Relaxed point defects in PbCa3Se4 (I4/mmm)

Each is one defect in a periodic cell, named by the atoms that it adds and removes. Nearby atoms may have rearranged, and its site needn't be the most stable one. Unless it was free, the lattice is the bulk crystal's, which may come from another functional.

One Se vacancy (Ca24Pb8Se31), relaxed in r2SCAN+rVV10:
63
Lattice="-11.953 0 0 0 -11.953 0 17.9295 17.9295 11.9641" pbc="T T T"
Se -8.962 -11.939 0
Se -2.991 -11.939 0
Pb 0 -11.702 0
Ca -8.907 -8.965 0
Se -5.977 -8.965 0
Ca -3.046 -8.965 0
Pb 0 -6.228 0
Se -8.962 -5.991 0
Pb -5.977 -5.965 0
Se -2.991 -5.991 0
Ca -9.004 -2.988 0
Se -5.977 -2.988 0
Ca -2.949 -2.988 0
Se 0 -2.988 0
Pb -5.977 -0.011 0
Se -2.991 -2.988 2.926
Ca 0 -2.988 2.944
Se 2.991 -2.988 2.926
Se -2.967 2.988 2.904
Se 2.967 2.988 2.904
Ca -2.981 -5.976 2.985
Ca 2.981 -5.976 2.985
Ca -5.977 -2.988 2.983
Ca -2.981 -0.001 2.985
Ca 2.981 -0.001 2.985
Ca -5.977 2.988 3.002
Se -5.977 -5.981 3.061
Se 0 -5.993 3.068
Se -5.977 0.005 3.061
Se 0 0.017 3.068
Ca 0 2.988 3.061
Pb -2.985 -2.988 5.97
Se 0 -2.988 5.973
Pb 2.985 -2.988 5.97
Se 5.977 -2.988 5.967
Ca 0 -0.004 5.982
Se 2.988 0 5.982
Ca 5.977 0.004 5.982
Se 8.965 0 5.982
Se 0 2.988 5.997
Pb 2.991 2.988 5.994
Se 5.977 2.988 5.991
Pb 8.962 2.988 5.994
Ca 0 5.98 5.982
Se 2.988 5.977 5.982
Ca 5.977 5.973 5.982
Se 8.965 5.977 5.982
Se 5.977 5.993 8.896
Se 11.953 5.981 8.903
Ca 5.977 8.965 8.903
Se 5.977 11.936 8.896
Se 11.953 11.948 8.903
Se 2.986 2.988 9.038
Ca 5.977 2.988 9.02
Se 8.967 2.988 9.038
Ca 11.953 2.988 8.981
Ca 2.995 5.976 8.979
Ca 8.958 5.976 8.979
Ca 11.953 8.965 8.962
Ca 2.995 11.954 8.979
Ca 8.958 11.954 8.979
Se 3.009 8.965 9.06
Se 8.944 8.965 9.06
